Relaxed structures: Pnma GaO2H(100) on F-43m CdSe(110)

2 cells of GaO2H(100) on 1 of CdSe(110), with [001] along [1-10]; the film is strained by +2.9% and −3.5% in the plane and +0.3% along its normal. The learned potential PET-MAD placed the film on the substrate, for up to three pairs of terminations. DFT then relaxed up to 6 Å on each side of the interface, with the rest of the substrate held and the rest of the film rigid, and the same atoms of each slab alone.

The interface (11 Cd, 16 Ga, 16 H, 32 O and 11 Se atoms), relaxed in r2SCAN+rVV10:
86
Lattice="4.3211 0 0 0 6.1109 0 0 0 56" pbc="T T F"
Se 2.166 1.693 6.858
Cd 0.005 0.479 7.59
Cd 2.165 3.071 9.083
Se 0.004 4.598 9.253
Se 2.165 1.574 11.32
Cd 0.005 0.041 11.409
Cd 2.161 3.055 13.515
Se 0 4.583 13.515
Cd 0 0 15.675
Se 2.161 1.528 15.675
Cd 2.161 3.055 17.836
Se 0 4.583 17.836
Cd 0 0 19.996
Se 2.161 1.528 19.996
Cd 2.161 3.055 22.157
Se 0 4.583 22.157
Cd 0.006 0.036 24.275
Se 2.166 1.554 24.335
Se 4.312 4.568 26.399
Cd 2.143 3.072 26.53
Cd 0.064 0.266 28.239
Se 2.226 1.624 28.695
O 0.232 3.173 30.53
O 0.161 6.093 30.55
H 3.598 3.164 30.764
H 3.547 6.11 30.911
Ga 1.139 1.615 31.371
Ga 1.091 4.624 31.527
O 2.247 0.049 31.897
O 2.259 3.133 31.933
O 0.072 1.584 32.985
O 0.047 4.654 33.075
Ga 3.291 0.076 33.528
Ga 3.307 3.107 33.525
H 1.266 1.589 33.997
H 1.249 4.653 34.09
O 2.203 1.588 34.378
O 2.2 4.653 34.408
O 3.963 0.063 35.44
O 3.963 3.118 35.44
H 0.577 0.078 35.815
H 0.577 3.134 35.815
Ga 2.857 1.59 36.306
Ga 2.857 4.646 36.306
O 1.779 0.06 36.835
O 1.779 3.115 36.835
O 3.935 1.592 37.903
O 3.935 4.647 37.903
Ga 0.692 0.066 38.425
Ga 0.692 3.122 38.425
H 2.732 1.612 38.917
H 2.732 4.668 38.917
O 1.796 1.594 39.289
O 1.796 4.65 39.289
O 0.051 0.06 40.336
O 0.051 3.116 40.336
H 3.437 0.038 40.71
H 3.437 3.093 40.71
Ga 1.154 1.589 41.202
Ga 1.154 4.644 41.202
O 2.229 0.064 41.729
O 2.229 3.119 41.729
O 0.07 1.597 42.794
O 0.07 4.652 42.794
Ga 3.314 0.066 43.321
Ga 3.314 3.121 43.321
H 1.277 1.578 43.814
H 1.277 4.634 43.814
O 2.211 1.597 44.189
O 2.211 4.653 44.189
O 3.97 0.062 45.235
O 3.97 3.118 45.235
H 0.592 0.062 45.587
H 0.592 3.118 45.587
Ga 2.877 1.59 46.106
Ga 2.877 4.645 46.106
O 1.786 0.063 46.583
O 1.786 3.118 46.583
O 3.892 1.589 47.729
O 3.892 4.644 47.729
Ga 0.742 0.062 48.15
Ga 0.742 3.117 48.15
H 2.501 1.59 48.969
H 2.501 4.645 48.969
O 1.538 1.589 49.148
O 1.538 4.644 49.148

The strained slab of Pnma GaO2H(100) alone (16 Ga, 16 H and 32 O atoms), relaxed in r2SCAN+rVV10:
64
Lattice="4.3211 0 0 0 6.1109 0 0 0 32" pbc="T T F"
O 0.3 0.066 6.672
O 0.301 3.121 6.672
H 3.659 0.067 6.847
H 3.659 3.122 6.846
Ga 1.099 1.593 7.663
Ga 1.099 4.649 7.662
O 2.268 0.065 8.094
O 2.268 3.121 8.093
O 0.056 1.593 9.228
O 0.056 4.648 9.228
Ga 3.288 0.065 9.708
Ga 3.288 3.121 9.708
H 1.25 1.593 10.241
H 1.25 4.649 10.241
O 2.196 1.592 10.582
O 2.196 4.647 10.582
O 3.955 0.062 11.627
O 3.955 3.117 11.627
H 0.57 0.077 12.002
H 0.57 3.133 12.002
Ga 2.85 1.589 12.493
Ga 2.85 4.645 12.493
O 1.772 0.059 13.022
O 1.772 3.114 13.022
O 3.928 1.591 14.09
O 3.928 4.646 14.09
Ga 0.685 0.065 14.612
Ga 0.685 3.12 14.612
H 2.725 1.611 15.104
H 2.725 4.667 15.104
O 1.788 1.593 15.476
O 1.788 4.649 15.476
O 0.044 0.059 16.523
O 0.044 3.115 16.523
H 3.43 0.037 16.897
H 3.43 3.092 16.897
Ga 1.146 1.588 17.389
Ga 1.146 4.644 17.389
O 2.221 0.063 17.916
O 2.221 3.118 17.916
O 0.062 1.596 18.981
O 0.062 4.651 18.981
Ga 3.307 0.065 19.508
Ga 3.307 3.12 19.508
H 1.269 1.577 20.001
H 1.269 4.633 20.001
O 2.204 1.597 20.376
O 2.204 4.652 20.376
O 3.963 0.061 21.422
O 3.963 3.117 21.422
H 0.585 0.061 21.773
H 0.585 3.116 21.773
Ga 2.87 1.589 22.293
Ga 2.87 4.644 22.293
O 1.778 0.062 22.77
O 1.778 3.117 22.77
O 3.885 1.588 23.916
O 3.885 4.643 23.916
Ga 0.735 0.061 24.337
Ga 0.735 3.116 24.337
H 2.494 1.589 25.156
H 2.494 4.644 25.156
O 1.531 1.588 25.335
O 1.531 4.643 25.335
